Relaxed structures: In0.5Al0.5P/AlAs0.9375Sb0.0625 on GaAs(001)

Each layer is strained to the substrate's lattice, and an alloy is one quasirandom cell.

A superlattice of the two layers (Al36As23In12P24Sb), relaxed in r2SCAN:
96
Lattice="7.9917 0 0 0 7.9917 0 0 0 34.2725" pbc="T T T"
Al 4.011 4.016 0.613
Al 7.973 4.026 0.642
Al 4.013 7.974 0.634
In 7.968 7.959 0.676
P 2.005 4.005 1.897
P 5.982 4.096 1.979
P 2.118 7.99 2.023
P 5.865 7.895 2.106
In 2.041 2.04 3.498
In 5.955 2.036 3.492
In 2.042 5.958 3.508
Al 5.954 5.958 3.47
P 7.876 5.99 4.843
P 0 1.996 4.968
P 4.12 5.876 4.973
P 4 2.105 5.093
In 7.951 4.032 6.446
In 4.033 7.952 6.449
In 7.95 7.95 6.446
Al 4.031 4.027 6.45
P 2.105 4.112 7.818
P 5.879 3.997 7.936
P 1.996 7.884 7.937
P 5.992 0.001 8.055
In 2.038 2.037 9.297
Al 5.96 2.033 9.305
Al 2.033 5.959 9.287
Al 5.961 5.961 9.296
P 0 5.87 10.544
P 7.884 2.115 10.663
P 3.999 5.989 10.672
P 4.112 2.001 10.788
Al 7.957 4.032 12.037
Al 4.031 7.957 12.05
In 7.954 7.952 12.005
Al 4.028 4.029 12.054
P 1.993 4.001 13.294
P 5.996 4.117 13.42
P 2.087 7.99 13.372
P 5.901 7.875 13.499
In 2.011 2.02 14.872
In 5.981 2.019 14.873
In 2.015 5.975 14.881
Al 5.981 5.977 14.91
P 7.9 5.991 16.326
P 0 2.001 16.409
P 3.996 2.012 16.436
P 4.091 5.978 16.353
Al 4.013 4.016 17.706
Al 7.974 4.014 17.681
Al 4.013 7.973 17.678
Al 7.975 7.974 17.674
As 1.994 4.02 19.093
As 5.998 4.003 19.13
As 1.999 7.967 19.08
As 5.993 7.984 19.117
Al 2.007 1.995 20.487
Al 5.986 1.995 20.526
Al 1.997 5.996 20.539
Al 5.995 5.996 20.55
As 0.011 1.997 21.905
As 3.987 1.997 21.949
As 0.003 5.995 21.967
As 3.993 5.995 21.97
Al 0.003 0.029 23.351
Al 3.993 0.005 23.388
Al 0.004 3.967 23.352
Al 3.993 3.991 23.388
As 1.977 0.025 24.793
As 6.015 0.026 24.788
As 1.979 3.971 24.797
As 6.014 3.97 24.792
Al 1.897 5.996 26.171
Al 6.095 5.996 26.17
Al 1.99 1.995 26.261
Al 6.002 1.995 26.26
As 0.001 1.996 27.699
As 3.996 1.988 27.683
As 0.001 5.996 27.706
Sb 3.994 6.003 27.693
Al 0.003 0.009 29.141
Al 0.003 3.987 29.135
Al 3.993 0.103 29.23
Al 3.993 3.892 29.195
As 1.975 0.03 30.621
As 6.017 0.023 30.607
As 1.991 3.966 30.591
As 6 3.973 30.577
Al 6.002 2.011 32.038
Al 2.015 5.982 31.993
Al 5.977 5.981 31.986
Al 1.991 2.011 32.072
As 7.989 5.901 33.366
As 3.999 6 33.439
As 4.016 1.994 33.485
As 7.974 2.087 33.456
